Relaxed structures: R-3 TiNb3O6(10-11) on F-43m GaP(110)

1 cell of TiNb3O6(10-11) on 2 of GaP(110), with [1-10-1] along [1-1-2]; the film is strained by +2.3% and −2.8% in the plane and +0.3% along its normal. The learned potential PET-MAD placed the film on the substrate, for up to three pairs of terminations. DFT then relaxed up to 6 Å on each side of the interface, with the rest of the substrate held and the rest of the film rigid, and the same atoms of each slab alone.

The strained slab of R-3 TiNb3O6(10-11) alone (24 Nb, 48 O and 8 Ti atoms), relaxed in r2SCAN+rVV10:
80
Lattice="3.8427 5.4344 0 -3.8427 5.4344 0 0 0 38.4" pbc="T T F"
O -0.525 1.181 7.309
O 0.011 4.185 7.775
Nb -1.465 2.706 8.054
O 0.691 6.999 8.285
Ti -0.737 5.831 8.477
O -2.359 4.573 8.68
O -1.983 7.228 8.822
Nb 0.079 0.743 9.102
Nb 0.805 3.398 9.542
O 2.427 4.874 9.7
O -0.242 5.257 10.196
Nb 1.433 6.689 10.259
Nb -1.783 3.913 10.652
O 0.334 8.277 10.96
O -3.139 5.539 11.179
O 1.496 3.135 11.501
Ti -0.804 9.639 11.606
Nb -0.122 1.933 11.724
O 2.094 6.029 12.097
O -1.163 3.584 12.553
O -0.449 9.534 13.44
O 0.133 1.659 13.911
Nb 2.353 5.737 14.267
Ti -0.815 3.489 14.39
O 0.705 4.558 14.488
O 1.524 7.549 14.85
O -1.977 4.825 15.047
Nb 0.111 9.177 15.371
Nb -3.029 6.425 15.747
O -1.399 7.883 15.893
O -0.21 2.802 16.306
Nb 1.417 4.264 16.447
Nb 2.115 6.949 16.826
O 0.36 5.869 17.151
O 0.706 8.575 17.344
O -2.327 6.134 17.707
Ti -0.8 7.197 17.805
Nb -0.129 10.385 17.928
O 2.102 3.601 18.289
O 2.679 6.591 18.755
O -0.449 7.107 19.641
O 0.133 10.1 20.112
Nb -1.49 8.744 20.468
Ti 3.027 6.496 20.592
O 0.705 2.131 20.689
O 1.524 5.122 21.051
O 1.865 7.832 21.248
Nb 0.112 6.75 21.573
Nb 0.814 9.433 21.949
O -1.399 5.456 22.094
O -0.21 0.375 22.508
Nb -2.426 7.271 22.648
Nb 2.115 4.522 23.027
O 0.36 3.442 23.352
O 0.706 6.148 23.546
O -2.327 3.707 23.909
Ti -0.8 4.77 24.006
Nb -0.129 7.958 24.13
O -1.741 6.608 24.491
O 2.679 4.164 24.956
O -0.449 4.68 25.843
O 0.139 7.668 26.303
Nb -1.488 6.33 26.685
Ti -0.799 9.487 26.787
O -3.105 5.121 26.916
O 1.543 2.713 27.255
O 1.918 5.415 27.442
Nb 0.174 4.373 27.756
Nb 0.811 6.992 28.129
O -1.385 3.037 28.195
O -0.178 8.811 28.718
Nb -2.404 4.885 28.868
Nb -1.672 7.546 29.327
O 0.397 1.071 29.591
O 0.777 3.709 29.746
Ti -0.889 2.471 29.912
O 1.578 6.673 30.109
Nb -0.129 5.548 30.343
O -1.619 4.074 30.662
O -1.046 7.078 31.101
